Relaxed structures from a DFT study of Nb at the coincidence interface of Mo(110) with Al-terminated α-Al2O3(0001)

They can include metastable forms and reference structures, such as a clean host or a free molecule. Learned potentials proposed many of the starting structures, and made any amorphous part.

A periodic cell (Al32Mo69NbO48), relaxed in r2SCAN with the first 27 atoms held:
150
Lattice="6.3667 5.1451 0 -5.4572 7.7176 0 0.1768 0.0924 24.0714" pbc="T T T"
O 5.239 6.445 20.442
O 1.099 3.025 20.467
O 3.167 4.872 20.519
O 0.704 5.77 20.513
O -1.648 6.896 20.548
O 0.429 8.667 20.546
O -2.083 9.647 20.523
O 0.149 11.355 20.457
O -1.373 4.248 20.568
O 2.981 7.551 20.59
O -4.165 8.044 20.561
O 2.474 10.257 20.609
Al -0.515 2.808 21.089
Al 4.003 3.462 21.083
Al -3.272 6.664 21.111
Al 1.34 7.282 21.09
Mo -1.256 5.036 23.339
Mo 3.264 7.663 23.337
Mo 2.335 2.534 23.378
Mo 1.412 5.126 23.393
Mo -4.881 7.73 23.399
Mo 2.358 10.253 23.37
Mo 4.191 5.142 23.454
Mo -2.11 7.685 23.47
Mo -0.348 10.283 23.501
Mo 0.545 7.733 23.584
Mo -0.367 2.527 23.663
Mo 1.311 1.154 1.517
Mo 3.087 3.74 1.484
Mo -2.374 3.755 1.498
Mo 0.391 3.768 1.542
Mo -3.249 6.311 1.476
Mo -0.539 6.302 1.529
Mo 2.198 6.323 1.502
Mo -1.457 8.91 1.544
Mo 1.315 8.891 1.537
Mo 0.396 11.461 1.491
Mo 4.894 6.29 1.568
Mo -1.447 5.029 3.745
Mo 4.019 5.026 3.748
Mo -0.532 10.181 3.749
Mo -0.527 2.46 3.756
Mo 2.198 2.458 3.759
Mo 1.292 5.027 3.751
Mo -5.071 7.601 3.754
Mo -2.347 7.6 3.759
Mo 0.382 7.601 3.756
Mo 3.105 7.611 3.764
Mo 2.198 10.181 3.751
Mo 1.287 1.176 5.977
Mo -2.344 3.747 5.979
Mo 0.381 3.754 5.977
Mo 3.122 3.753 5.99
Mo -3.252 6.322 5.977
Mo -0.518 6.327 5.982
Mo 2.204 6.318 5.975
Mo 4.922 6.315 5.981
Mo -1.44 8.894 5.976
Mo 1.286 8.891 5.992
Mo 0.389 11.455 5.983
Mo -0.526 2.466 8.191
Mo 2.224 2.463 8.18
Mo -1.432 5.046 8.199
Mo 1.309 5.048 8.218
Mo 4.024 5.03 8.188
Mo -5.102 7.598 8.194
Mo -2.346 7.606 8.195
Mo 0.393 7.621 8.173
Mo 3.117 7.601 8.221
Mo -0.521 10.171 8.226
Mo 2.204 10.171 8.206
Mo 1.214 1.149 10.352
Mo -2.323 3.767 10.403
Mo 0.468 3.788 10.392
Mo 2.209 6.33 10.374
Mo -3.227 6.366 10.418
Mo -0.514 6.387 10.422
Mo -1.434 8.891 10.45
Mo 0.468 11.462 10.408
Nb 3.174 3.722 10.537
Mo 4.91 6.304 10.489
Mo 1.324 8.904 10.502
Mo 2.094 1.925 12.425
Mo -0.484 2.607 12.374
Mo -1.399 5.06 12.385
Mo 2.35 10.322 12.434
Al 2.962 7.671 12.855
Al 6.044 5.092 13.146
Al 1.66 4.657 13.173
Al -0.945 8.474 13.286
O -0.003 4.353 13.934
O 2.294 6.216 13.875
O 4.411 7.622 13.944
O 1.912 8.789 13.931
O 0.44 1.556 13.952
O -0.237 7.02 14.011
O -2.647 8.372 14.005
O 1.614 11.575 13.961
O 2.439 3.26 14.057
O 4.568 4.983 14.062
O -2.321 5.578 14.066
O -0.403 9.949 14.095
Al 4.064 3.494 14.93
Al -3.258 6.821 14.951
Al 1.264 7.357 14.966
Al -0.572 2.886 15.069
Al 3.777 6.192 15.249
Al -0.857 5.683 15.292
Al 1.006 10.102 15.285
Al 1.937 1.794 15.357
O 3.179 4.683 16.145
O 0.747 5.947 16.14
O -4.103 7.941 16.138
O 0.885 3.05 16.195
O -1.372 4.088 16.162
O 5.294 6.629 16.188
O -1.843 6.944 16.22
O 2.741 7.518 16.158
O 0.488 8.529 16.193
O -1.977 9.845 16.217
O 2.557 10.49 16.179
O 0.015 11.396 16.213
Al 3.407 9.082 17.043
Al 1.612 4.593 17.055
Al 6.146 5.218 17.055
Al -1.12 8.45 17.091
Al -0.452 2.836 17.628
Al 4.094 3.471 17.558
Al -3.188 6.681 17.584
Al 1.361 7.345 17.57
O 0.41 1.421 18.341
O 0.214 4.393 18.349
O 4.758 5.023 18.329
O 2.476 3.379 18.356
O -2.344 5.299 18.399
O 2.218 5.957 18.361
O -0.256 7.214 18.383
O 4.29 7.889 18.381
O -2.526 8.229 18.378
O 2.041 8.873 18.382
O -0.521 9.776 18.372
O 1.573 11.718 18.382
Al 1.911 1.762 19.396
Al -0.794 5.645 19.412
Al 3.759 6.283 19.384
Al 1.002 10.11 19.413
Al 1.65 4.523 19.63
Al 6.166 5.148 19.636
Al -1.103 8.385 19.677
Al 3.472 9.05 19.675

A slab (Al32Mo69NbO48), relaxed in r2SCAN with the first 27 atoms held:
150
Lattice="6.3667 5.1451 0 -5.4572 7.7176 0 0 0 35.6" pbc="T T F"
O 1.099 3.025 13.116
O 5.239 6.445 13.091
O 0.149 11.355 13.106
O -1.373 4.248 13.217
O 3.167 4.872 13.168
O 0.704 5.77 13.162
O -1.648 6.896 13.197
O 2.981 7.551 13.239
O -4.165 8.044 13.21
O 0.429 8.667 13.195
O -2.083 9.647 13.171
O 2.474 10.257 13.258
Al -0.515 2.808 13.738
Al 4.003 3.462 13.732
Al 1.34 7.282 13.739
Al -3.272 6.664 13.76
Mo 2.335 2.534 16.026
Mo -1.256 5.036 15.988
Mo 1.412 5.126 16.042
Mo -4.881 7.73 16.048
Mo 3.264 7.663 15.986
Mo 2.358 10.253 16.019
Mo 4.191 5.142 16.103
Mo -2.11 7.685 16.119
Mo 0.545 7.733 16.233
Mo -0.348 10.283 16.15
Mo -0.367 2.527 16.312
Al 1.685 4.624 6.51
Al 6.235 5.263 6.5
Al -1.048 8.481 6.504
Al 3.499 9.127 6.514
O 2.569 3.195 6.646
O 0.497 1.674 6.664
O 0.028 4.401 6.686
O 4.578 5.042 6.676
O -2.232 5.535 6.676
O 2.314 6.181 6.669
O -0.164 7.057 6.665
O 4.385 7.702 6.653
O -2.702 8.254 6.683
O 1.844 8.899 6.694
O -0.41 10.032 6.669
O 1.659 11.553 6.659
Al 4.071 3.538 7.548
Al -0.478 2.894 7.553
Al -3.207 6.753 7.563
Al 1.34 7.395 7.566
Al 1.954 1.799 7.814
Al -0.776 5.657 7.825
Al 3.773 6.303 7.813
Al 1.044 10.157 7.826
O 0.932 3.06 8.835
O -1.36 4.055 8.811
O 3.187 4.698 8.788
O 0.764 5.971 8.831
O 5.309 6.617 8.82
O -4.088 7.906 8.801
O 0.461 8.55 8.822
O -1.965 9.823 8.826
O 2.582 10.464 8.843
O 0.022 11.415 8.839
O -1.801 6.912 8.856
O 2.75 7.563 8.853
Al 1.613 4.587 9.694
Al 6.155 5.235 9.693
Al -1.127 8.442 9.715
Al 3.43 9.084 9.72
Al -0.458 2.836 10.157
Al 4.092 3.468 10.153
Al -3.196 6.685 10.169
Al 1.35 7.338 10.168
O 0.399 1.43 10.992
O 2.493 3.373 11.015
O 0.218 4.381 11.002
O 4.761 5.015 10.982
O 2.218 5.961 11.027
O -0.249 7.217 11.05
O 4.309 7.889 11.043
O -2.524 8.224 11.027
O -0.529 9.782 11.023
O 1.581 11.708 11.044
O -2.349 5.306 11.06
O 2.038 8.868 11.052
Al 1.915 1.78 11.989
Al -0.788 5.644 12.014
Al 3.77 6.29 11.987
Al 1.005 10.122 12.015
Al 1.652 4.528 12.254
Al 6.171 5.154 12.259
Al -1.102 8.386 12.297
Al 3.473 9.05 12.308
Mo 1.487 1.243 18.242
Mo -2.2 3.846 18.224
Mo 3.262 3.831 18.206
Mo -3.074 6.402 18.2
Mo 2.373 6.41 18.225
Mo 0.57 11.55 18.218
Mo 0.564 3.855 18.264
Mo -0.364 6.393 18.252
Mo 5.073 6.382 18.287
Mo -1.282 9 18.267
Mo 1.492 8.98 18.256
Mo -0.353 2.547 20.477
Mo 2.373 2.546 20.484
Mo -1.273 5.118 20.468
Mo 1.464 5.117 20.475
Mo 4.19 5.116 20.476
Mo -4.896 7.69 20.48
Mo -2.173 7.687 20.485
Mo 0.556 7.692 20.483
Mo 3.28 7.698 20.486
Mo -0.358 10.268 20.467
Mo 2.372 10.27 20.476
Mo 1.457 1.254 22.704
Mo -2.172 3.828 22.701
Mo 0.554 3.838 22.704
Mo 3.292 3.836 22.709
Mo -3.078 6.408 22.704
Mo -0.351 6.411 22.706
Mo 2.372 6.405 22.701
Mo 5.098 6.399 22.705
Mo -1.274 8.985 22.715
Mo 1.455 8.982 22.717
Mo 0.566 11.545 22.71
Mo -0.35 2.549 24.931
Mo 2.366 2.551 24.94
Mo -1.263 5.12 24.923
Mo 1.48 5.141 24.939
Mo 4.194 5.115 24.906
Mo -4.92 7.676 24.929
Mo -2.165 7.703 24.942
Mo 0.556 7.698 24.91
Mo 3.277 7.669 24.943
Mo 2.385 10.259 24.931
Mo -0.362 10.266 24.96
Mo -0.381 6.402 27.118
Mo 2.379 6.411 27.081
Mo 5.137 6.412 27.125
Mo -1.264 8.971 27.129
Mo 1.485 8.988 27.131
Mo 0.559 11.552 27.11
Mo 1.487 1.248 27.187
Mo -2.175 3.828 27.186
Mo 3.259 3.818 27.15
Mo 0.565 3.852 27.172
Mo -3.09 6.415 27.156
Mo 2.244 2.545 29.056
Mo -0.3 2.592 29.088
Mo -1.308 5.077 29.098
Nb 2.495 10.212 29.14

A slab (Al32Mo69NbO48), relaxed in r2SCAN with the first 27 atoms held:
150
Lattice="6.3667 5.1451 0 -5.4572 7.7176 0 0 0 35.6" pbc="T T F"
O 1.099 3.025 13.116
O 5.239 6.445 13.091
O 0.149 11.355 13.106
O -1.373 4.248 13.217
O 3.167 4.872 13.168
O 0.704 5.77 13.162
O -1.648 6.896 13.197
O 2.981 7.551 13.239
O -4.165 8.044 13.21
O 0.429 8.667 13.195
O -2.083 9.647 13.171
O 2.474 10.257 13.258
Al -0.515 2.808 13.738
Al 4.003 3.462 13.732
Al 1.34 7.282 13.739
Al -3.272 6.664 13.76
Mo 2.335 2.534 16.026
Mo -1.256 5.036 15.988
Mo 1.412 5.126 16.042
Mo -4.881 7.73 16.048
Mo 3.264 7.663 15.986
Mo 2.358 10.253 16.019
Mo 4.191 5.142 16.103
Mo -2.11 7.685 16.119
Mo 0.545 7.733 16.233
Mo -0.348 10.283 16.15
Mo -0.367 2.527 16.312
Al 1.685 4.624 6.51
Al 6.235 5.263 6.5
Al -1.048 8.481 6.503
Al 3.499 9.127 6.514
O 2.569 3.195 6.646
O 0.497 1.675 6.664
O 0.028 4.401 6.686
O 4.578 5.043 6.675
O -2.232 5.535 6.676
O 2.314 6.181 6.669
O -0.164 7.057 6.665
O 4.385 7.702 6.652
O -2.702 8.254 6.683
O 1.844 8.899 6.693
O -0.41 10.033 6.669
O 1.659 11.553 6.659
Al 4.071 3.538 7.548
Al -0.478 2.894 7.553
Al -3.207 6.753 7.562
Al 1.34 7.395 7.565
Al 1.954 1.799 7.813
Al -0.776 5.657 7.824
Al 3.773 6.303 7.813
Al 1.044 10.157 7.825
O 0.932 3.061 8.834
O -1.36 4.055 8.811
O 3.187 4.698 8.788
O 0.764 5.972 8.831
O 5.309 6.618 8.82
O -4.088 7.907 8.801
O 0.462 8.551 8.822
O -1.965 9.823 8.826
O 2.582 10.464 8.842
O 0.022 11.415 8.839
O -1.801 6.913 8.855
O 2.75 7.563 8.852
Al 1.613 4.588 9.694
Al 6.155 5.235 9.693
Al -1.126 8.442 9.714
Al 3.43 9.085 9.72
Al -0.458 2.836 10.157
Al 4.092 3.468 10.152
Al -3.196 6.685 10.169
Al 1.35 7.338 10.168
O 0.399 1.43 10.992
O 2.493 3.373 11.015
O 0.218 4.382 11.002
O 4.761 5.015 10.981
O 2.218 5.961 11.027
O -0.249 7.217 11.049
O 4.309 7.889 11.043
O -2.524 8.224 11.027
O -0.529 9.782 11.023
O 1.581 11.708 11.044
O -2.349 5.306 11.06
O 2.038 8.868 11.052
Al 1.915 1.78 11.989
Al -0.788 5.644 12.014
Al 3.77 6.29 11.987
Al 1.005 10.122 12.015
Al 1.652 4.527 12.254
Al 6.171 5.154 12.259
Al -1.102 8.386 12.297
Al 3.473 9.05 12.308
Mo 1.487 1.243 18.241
Mo -2.2 3.846 18.223
Mo 3.262 3.832 18.206
Mo -3.073 6.402 18.198
Mo 2.374 6.411 18.224
Mo 0.569 11.549 18.219
Mo 0.566 3.855 18.262
Mo -0.364 6.392 18.252
Mo 5.074 6.383 18.287
Mo -1.281 9 18.267
Mo 1.493 8.98 18.256
Mo -0.355 2.547 20.477
Mo 2.376 2.547 20.487
Mo -1.269 5.12 20.467
Mo 1.467 5.117 20.477
Mo 4.191 5.115 20.476
Mo -4.893 7.69 20.477
Mo -2.171 7.689 20.483
Mo 0.558 7.692 20.484
Mo 3.282 7.697 20.488
Mo -0.356 10.269 20.464
Mo 2.374 10.269 20.478
Mo 1.459 1.256 22.699
Mo -2.173 3.825 22.704
Mo 0.557 3.841 22.705
Mo 3.298 3.832 22.707
Mo -3.074 6.407 22.7
Mo -0.348 6.413 22.703
Mo 2.375 6.404 22.7
Mo 5.105 6.398 22.705
Mo -1.27 8.982 22.717
Mo 1.455 8.983 22.711
Mo 0.565 11.545 22.714
Mo -0.348 2.542 24.915
Mo 2.368 2.547 24.937
Mo -1.264 5.125 24.914
Mo 1.48 5.133 24.931
Mo 4.181 5.125 24.923
Mo -4.908 7.671 24.93
Mo -2.16 7.712 24.93
Mo 0.574 7.685 24.924
Mo 3.276 7.678 24.933
Mo 2.387 10.265 24.934
Mo -0.351 10.266 24.958
Mo -2.162 3.814 27.15
Mo 3.274 3.8 27.138
Mo -0.401 6.394 27.113
Mo 5.159 6.419 27.114
Mo -1.265 8.963 27.125
Mo 1.484 9.01 27.14
Mo 0.565 11.564 27.121
Mo 1.498 1.258 27.186
Mo 0.555 3.851 27.15
Mo -3.105 6.407 27.185
Nb 2.378 6.407 27.263
Mo -0.309 2.615 29.091
Mo 2.239 2.604 29.054
Mo -1.297 5.051 29.091
Mo 2.52 10.207 29.052

A slab (Al32Mo69NbO48), relaxed in r2SCAN with the first 27 atoms held:
150
Lattice="6.3667 5.1451 0 -5.4572 7.7176 0 0 0 35.6" pbc="T T F"
O 1.099 3.025 13.116
O 5.239 6.445 13.091
O 0.149 11.355 13.106
O -1.373 4.248 13.217
O 3.167 4.872 13.168
O 0.704 5.77 13.162
O -1.648 6.896 13.197
O 2.981 7.551 13.239
O -4.165 8.044 13.21
O 0.429 8.667 13.195
O -2.083 9.647 13.171
O 2.474 10.257 13.258
Al -0.515 2.808 13.738
Al 4.003 3.462 13.732
Al 1.34 7.282 13.739
Al -3.272 6.664 13.76
Mo 2.335 2.534 16.026
Mo -1.256 5.036 15.988
Mo 1.412 5.126 16.042
Mo -4.881 7.73 16.048
Mo 3.264 7.663 15.986
Mo 2.358 10.253 16.019
Mo 4.191 5.142 16.103
Mo -2.11 7.685 16.119
Mo 0.545 7.733 16.233
Mo -0.348 10.283 16.15
Mo -0.367 2.527 16.312
Al 1.685 4.624 6.509
Al 6.235 5.263 6.499
Al -1.048 8.481 6.502
Al 3.499 9.127 6.512
O 2.569 3.195 6.645
O 0.497 1.675 6.662
O 0.028 4.401 6.684
O 4.578 5.043 6.674
O -2.232 5.535 6.675
O 2.314 6.182 6.667
O -0.164 7.057 6.663
O 4.385 7.702 6.651
O -2.702 8.254 6.681
O 1.844 8.899 6.692
O -0.41 10.033 6.668
O 1.659 11.553 6.658
Al 4.071 3.538 7.546
Al -0.479 2.894 7.551
Al -3.207 6.753 7.561
Al 1.34 7.396 7.564
Al 1.954 1.799 7.812
Al -0.776 5.657 7.823
Al 3.773 6.303 7.812
Al 1.044 10.157 7.824
O 0.932 3.061 8.833
O -1.36 4.055 8.809
O 3.187 4.698 8.787
O 0.764 5.972 8.83
O 5.309 6.618 8.819
O -4.088 7.907 8.8
O 0.461 8.551 8.821
O -1.965 9.823 8.824
O 2.582 10.464 8.841
O 0.022 11.415 8.837
O -1.801 6.913 8.854
O 2.75 7.563 8.851
Al 1.613 4.588 9.693
Al 6.154 5.235 9.692
Al -1.127 8.442 9.713
Al 3.43 9.085 9.719
Al -0.458 2.836 10.156
Al 4.092 3.468 10.152
Al -3.196 6.686 10.168
Al 1.35 7.338 10.167
O 0.399 1.43 10.991
O 2.493 3.373 11.014
O 0.218 4.382 11.001
O 4.761 5.015 10.98
O 2.218 5.961 11.026
O -0.249 7.217 11.049
O 4.309 7.889 11.042
O -2.524 8.224 11.026
O -0.529 9.782 11.022
O 1.58 11.709 11.043
O -2.349 5.307 11.059
O 2.038 8.868 11.051
Al 1.914 1.78 11.989
Al -0.788 5.644 12.014
Al 3.77 6.29 11.986
Al 1.005 10.123 12.014
Al 1.652 4.527 12.254
Al 6.171 5.154 12.259
Al -1.102 8.386 12.296
Al 3.473 9.05 12.307
Mo 1.486 1.242 18.243
Mo -2.2 3.845 18.223
Mo 3.261 3.83 18.206
Mo -3.074 6.402 18.199
Mo 2.373 6.41 18.225
Mo 0.568 11.549 18.217
Mo 0.564 3.855 18.264
Mo -0.364 6.393 18.252
Mo 5.073 6.381 18.286
Mo -1.283 9 18.266
Mo 1.492 8.981 18.256
Mo -0.354 2.548 20.477
Mo 2.375 2.547 20.483
Mo -1.275 5.119 20.469
Mo 1.464 5.116 20.474
Mo 4.192 5.115 20.478
Mo -4.893 7.691 20.479
Mo -2.173 7.688 20.487
Mo 0.554 7.69 20.484
Mo 3.28 7.696 20.484
Mo -0.358 10.269 20.468
Mo 2.37 10.27 20.476
Mo 1.453 1.255 22.702
Mo -2.175 3.829 22.699
Mo 0.555 3.836 22.703
Mo 3.292 3.833 22.707
Mo -3.077 6.412 22.706
Mo -0.345 6.411 22.702
Mo 2.372 6.403 22.699
Mo 5.1 6.397 22.702
Mo -1.278 8.984 22.716
Mo 1.456 8.98 22.713
Mo 0.564 11.541 22.717
Mo -0.351 2.547 24.922
Mo -1.271 5.115 24.916
Mo 1.483 5.136 24.928
Mo 4.196 5.115 24.907
Mo -4.912 7.682 24.928
Mo -2.167 7.705 24.923
Mo 0.543 7.702 24.915
Mo 3.275 7.664 24.933
Mo 2.382 10.256 24.933
Mo 2.376 2.548 24.959
Mo -0.353 10.273 24.96
Mo -0.371 6.363 27.107
Mo 2.378 6.403 27.073
Mo 5.133 6.417 27.117
Mo 1.523 8.992 27.142
Mo 0.545 11.552 27.116
Mo 1.469 1.258 27.202
Mo -2.181 3.808 27.171
Mo 3.248 3.838 27.163
Mo 0.548 3.86 27.166
Mo -3.101 6.417 27.164
Nb -1.254 8.978 27.261
Mo 2.513 10.275 29.047
Mo -0.327 2.616 29.102
Mo 2.176 2.591 29.092
Mo -1.32 5.085 29.092

A slab (Al32Mo70NbO48), relaxed in r2SCAN with the first 27 atoms held:
151
Lattice="6.3667 5.1451 0 -5.4572 7.7176 0 0 0 35.6" pbc="T T F"
O 1.099 3.025 13.116
O 5.239 6.445 13.091
O 0.149 11.355 13.106
O -1.373 4.248 13.217
O 3.167 4.872 13.168
O 0.704 5.77 13.162
O -1.648 6.896 13.197
O 2.981 7.551 13.239
O -4.165 8.044 13.21
O 0.429 8.667 13.195
O -2.083 9.647 13.171
O 2.474 10.257 13.258
Al -0.515 2.808 13.738
Al 4.003 3.462 13.732
Al 1.34 7.282 13.739
Al -3.272 6.664 13.76
Mo 2.335 2.534 16.026
Mo -1.256 5.036 15.988
Mo 1.412 5.126 16.042
Mo -4.881 7.73 16.048
Mo 3.264 7.663 15.986
Mo 2.358 10.253 16.019
Mo 4.191 5.142 16.103
Mo -2.11 7.685 16.119
Mo 0.545 7.733 16.233
Mo -0.348 10.283 16.15
Mo -0.367 2.527 16.312
Al 1.684 4.624 6.51
Al 6.235 5.263 6.5
Al -1.048 8.481 6.503
Al 3.499 9.127 6.513
O 2.569 3.195 6.646
O 0.497 1.675 6.663
O 0.028 4.401 6.686
O 4.578 5.042 6.675
O -2.232 5.535 6.676
O 2.314 6.181 6.668
O -0.164 7.057 6.665
O 4.385 7.702 6.652
O -2.702 8.254 6.683
O 1.844 8.899 6.693
O -0.41 10.032 6.669
O 1.659 11.553 6.659
Al 4.071 3.538 7.547
Al -0.478 2.894 7.552
Al -3.206 6.753 7.562
Al 1.34 7.395 7.565
Al 1.954 1.799 7.813
Al -0.776 5.657 7.824
Al 3.773 6.303 7.813
Al 1.044 10.157 7.825
O 0.932 3.061 8.834
O -1.36 4.055 8.81
O 3.187 4.698 8.788
O 0.764 5.971 8.831
O 5.309 6.617 8.82
O -4.088 7.906 8.8
O 0.462 8.55 8.822
O -1.965 9.823 8.825
O 2.582 10.464 8.842
O 0.022 11.415 8.838
O -1.8 6.913 8.855
O 2.75 7.563 8.852
Al 1.613 4.587 9.694
Al 6.155 5.235 9.693
Al -1.126 8.442 9.714
Al 3.43 9.084 9.72
Al -0.458 2.836 10.156
Al 4.092 3.468 10.152
Al -3.196 6.685 10.169
Al 1.35 7.338 10.168
O 0.399 1.43 10.992
O 2.493 3.373 11.015
O 0.218 4.382 11.002
O 4.761 5.015 10.981
O 2.218 5.961 11.027
O -0.249 7.217 11.049
O 4.309 7.889 11.042
O -2.524 8.224 11.027
O -0.529 9.782 11.023
O 1.581 11.708 11.043
O -2.349 5.306 11.06
O 2.038 8.868 11.052
Al 1.915 1.78 11.989
Al -0.788 5.644 12.014
Al 3.771 6.29 11.987
Al 1.005 10.122 12.014
Al 1.652 4.527 12.254
Al 6.171 5.154 12.259
Al -1.102 8.386 12.297
Al 3.473 9.05 12.307
Mo 1.486 1.243 18.243
Mo -2.201 3.846 18.224
Mo 3.261 3.833 18.206
Mo -3.076 6.402 18.198
Mo 2.372 6.411 18.224
Mo 0.569 11.549 18.218
Mo 0.565 3.855 18.263
Mo -0.366 6.392 18.252
Mo 5.073 6.382 18.285
Mo -1.283 9.001 18.265
Mo 1.491 8.98 18.255
Mo -0.357 2.55 20.48
Mo 2.372 2.546 20.486
Mo -1.274 5.121 20.465
Mo 1.462 5.116 20.474
Mo 4.19 5.114 20.473
Mo -4.898 7.69 20.479
Mo -2.175 7.69 20.484
Mo 0.555 7.692 20.483
Mo 3.28 7.694 20.485
Mo -0.358 10.27 20.466
Mo 2.374 10.272 20.477
Mo 1.461 1.259 22.701
Mo -2.182 3.833 22.707
Mo 0.547 3.835 22.7
Mo 3.295 3.834 22.709
Mo -3.081 6.409 22.703
Mo -0.351 6.412 22.703
Mo 2.377 6.403 22.699
Mo 5.106 6.397 22.709
Mo -1.277 8.982 22.715
Mo 1.448 8.982 22.708
Mo 0.559 11.547 22.715
Mo -0.358 2.533 24.925
Mo 2.368 2.546 24.946
Mo -1.275 5.13 24.929
Mo 1.466 5.128 24.917
Mo 4.194 5.111 24.921
Mo -4.906 7.684 24.949
Mo -2.165 7.714 24.934
Mo 0.554 7.693 24.898
Mo 3.281 7.689 24.914
Mo 2.371 10.27 24.938
Mo -0.353 10.264 24.968
Mo 0.533 3.843 27.107
Mo 2.379 6.387 27.07
Mo 5.12 6.401 27.125
Mo -1.253 8.964 27.1
Mo 1.485 8.987 27.137
Mo 1.474 1.297 27.205
Mo -2.187 3.805 27.17
Mo 3.294 3.834 27.19
Mo -3.11 6.431 27.163
Mo -0.379 6.426 27.156
Mo 0.558 11.581 27.172
Mo 2.412 10.282 29.004
Mo -1.286 5.055 29.142
Mo -0.317 2.687 29.165
Mo 2.243 2.679 29.177
Nb 1.464 5.089 29.215
